Relaxed crystal structures

Sb4Se3S3 (Pmc21), relaxed in r2SCAN+D4:
{"group": "Pmc2_1", "cell": {"a": 3.911, "b": 11.433, "c": 11.689}, "sites": [["Sb", "2a", 0, 0.0883, 0], ["Sb", "2a", 0, 0.2935, 0.3222], ["Sb", "2b", 0.5, 0.2101, 0.6198], ["Sb", "2b", 0.5, 0.4212, 0.9368], ["Se", "2a", 0, 0.0497, 0.6844], ["Se", "2a", 0, 0.3813, 0.5266], ["Se", "2b", 0.5, 0.1236, 0.4143], ["S", "2a", 0, 0.31, 0.846], ["S", "2b", 0.5, 0.1967, 0.0916], ["S", "2b", 0.5, 0.4447, 0.265]]}

SbSI (Pnma), relaxed in r2SCAN+D4:
{"group": "Pnma", "cell": {"a": 8.712, "b": 4.091, "c": 10.299}, "sites": [["Sb", "4c", 0.114, 0.25, 0.1243], ["S", "4c", 0.3467, 0.25, 0.4567], ["I", "4c", 0.0108, 0.25, 0.6745]]}

Lu2SbS3I3 (P21/m), relaxed in r2SCAN+D4:
{"group": "P2_1/m", "cell": {"a": 15.85, "b": 4.079, "c": 10.745, "beta": 119.95}, "sites": [["Sb", "2e", 0.1251, 0.25, 0.1207], ["Lu", "2e", 0.4561, 0.25, 0.1154], ["Lu", "2e", 0.7879, 0.25, 0.1204], ["S", "2e", 0.9388, 0.25, 0.0736], ["S", "2e", 0.2743, 0.25, 0.0651], ["S", "2e", 0.6067, 0.25, 0.0723], ["I", "2e", 0.2016, 0.75, 0.3625], ["I", "2e", 0.5329, 0.75, 0.3483], ["I", "2e", 0.8678, 0.75, 0.3533]]}

Lu2SbS3I3 (P21/m), relaxed in r2SCAN+D4:
{"group": "P2_1/m", "cell": {"a": 16.519, "b": 4.048, "c": 9.435, "beta": 106.45}, "sites": [["Sb", "2e", 0.5861, 0.25, 0.8893], ["Lu", "2e", 0.9181, 0.25, 0.0733], ["Lu", "2e", 0.2491, 0.25, 0.244], ["S", "2e", 0.4161, 0.25, 0.289], ["S", "2e", 0.752, 0.25, 0.9409], ["S", "2e", 0.0825, 0.25, 0.112], ["I", "2e", 0.6092, 0.75, 0.1666], ["I", "2e", 0.9164, 0.75, 0.3037], ["I", "2e", 0.2417, 0.75, 0.4703]]}

Li4SbS2Br3 (C2/m), relaxed in r2SCAN+D4:
{"group": "C2/m", "cell": {"a": 20.023, "b": 3.83, "c": 11.329, "beta": 106.44}, "sites": [["Sb", "4i", 0.1903, 0, 0.8636], ["S", "4i", 0.1936, 0, 0.0824], ["S", "4i", 0.5966, 0, 0.8012], ["Br", "4i", 0.1984, 0, 0.5858], ["Br", "4i", 0.6019, 0, 0.2907], ["Br", "2a", 0, 0, 0], ["Br", "2c", 0, 0, 0.5], ["Li", "4i", 0.198, 0, 0.3555], ["Li", "4i", 0.6001, 0, 0.0437], ["Li", "4i", 0.5968, 0, 0.5699], ["Li", "4i", -0.0054, 0, 0.7583]]}

Li4SbS2Br3 (P21/m), relaxed in r2SCAN+D4:
{"group": "P2_1/m", "cell": {"a": 11.895, "b": 3.836, "c": 9.515, "beta": 107.14}, "sites": [["Sb", "2e", 0.1452, 0.25, 0.0724], ["S", "2e", 0.9691, 0.25, 0.1587], ["S", "2e", 0.7489, 0.25, 0.7464], ["Br", "2e", 0.3615, 0.25, 0.938], ["Br", "2e", 0.1518, 0.25, 0.5562], ["Br", "2e", 0.5451, 0.25, 0.3534], ["Li", "2e", 0.5614, 0.25, 0.8454], ["Li", "2e", 0.9432, 0.25, 0.6537], ["Li", "2e", 0.3477, 0.25, 0.4552], ["Li", "2e", 0.7345, 0.25, 0.2598]]}

Li4SbS2I3 (P21), relaxed in r2SCAN+D4:
{"group": "P2_1", "cell": {"a": 12.877, "b": 4.097, "c": 10.258, "beta": 110.43}, "sites": [["Sb", "2a", 0.136, 0.3, 0.0571], ["S", "2a", 0.9756, 0.2068, 0.1414], ["S", "2a", 0.7608, 0.2012, 0.7617], ["I", "2a", 0.3502, 0.2647, 0.9406], ["I", "2a", 0.1506, 0.2588, 0.5362], ["I", "2a", 0.5399, 0.2562, 0.3531], ["Li", "2a", 0.5926, 0.2545, 0.8372], ["Li", "2a", 0.9215, 0.274, 0.68], ["Li", "2a", 0.3357, 0.3076, 0.4335], ["Li", "2a", 0.7281, 0.2626, 0.2695]]}

Sc2SbS3I3 (P21/m), relaxed in r2SCAN+D4:
{"group": "P2_1/m", "cell": {"a": 15.506, "b": 3.97, "c": 10.511, "beta": 118.94}, "sites": [["Sb", "2e", 0.1293, 0.25, 0.1183], ["Sc", "2e", 0.4532, 0.25, 0.1063], ["Sc", "2e", 0.7859, 0.25, 0.1233], ["S", "2e", 0.9361, 0.25, 0.0813], ["S", "2e", 0.2744, 0.25, 0.0569], ["S", "2e", 0.6062, 0.25, 0.0761], ["I", "2e", 0.2223, 0.75, 0.3659], ["I", "2e", 0.5214, 0.75, 0.3342], ["I", "2e", 0.8602, 0.75, 0.3517]]}

Y2SbS3I3 (P21/m), relaxed in r2SCAN+D4:
{"group": "P2_1/m", "cell": {"a": 10.782, "b": 4.16, "c": 14.168, "beta": 101.21}, "sites": [["Y", "2e", 0.1607, 0.25, 0.2921], ["Y", "2e", 0.8369, 0.25, 0.9561], ["Sb", "2e", 0.5109, 0.25, 0.6243], ["S", "2e", 0.035, 0.25, 0.1065], ["S", "2e", 0.3641, 0.25, 0.4414], ["S", "2e", 0.7119, 0.25, 0.77], ["I", "2e", 0.0001, 0.25, 0.6323], ["I", "2e", 0.322, 0.25, 0.9663], ["I", "2e", 0.6465, 0.25, 0.2939]]}

Lu2SbS3Br3 (P21/m), relaxed in r2SCAN+D4:
{"group": "P2_1/m", "cell": {"a": 15.973, "b": 3.952, "c": 9.675, "beta": 122.04}, "sites": [["Sb", "2e", 0.135, 0.25, 0.1291], ["Lu", "2e", 0.459, 0.25, 0.1288], ["Lu", "2e", 0.7958, 0.25, 0.1525], ["S", "2e", 0.9413, 0.25, 0.0949], ["S", "2e", 0.2753, 0.25, 0.0682], ["S", "2e", 0.612, 0.25, 0.0937], ["Br", "2e", 0.2318, 0.75, 0.3788], ["Br", "2e", 0.5273, 0.75, 0.3599], ["Br", "2e", 0.8706, 0.75, 0.3858]]}

Li4SbS2Br3 (P21/m), relaxed in r2SCAN:
{"group": "P2_1/m", "cell": {"a": 12.042, "b": 3.848, "c": 9.581, "beta": 107.51}, "sites": [["Sb", "2e", 0.145, 0.25, 0.0713], ["S", "2e", 0.9729, 0.25, 0.1586], ["S", "2e", 0.7486, 0.25, 0.7491], ["Br", "2e", 0.3619, 0.25, 0.9369], ["Br", "2e", 0.1538, 0.25, 0.5554], ["Br", "2e", 0.5441, 0.25, 0.3537], ["Li", "2e", 0.5616, 0.25, 0.8474], ["Li", "2e", 0.939, 0.25, 0.6551], ["Li", "2e", 0.348, 0.25, 0.4554], ["Li", "2e", 0.7308, 0.25, 0.2621]]}
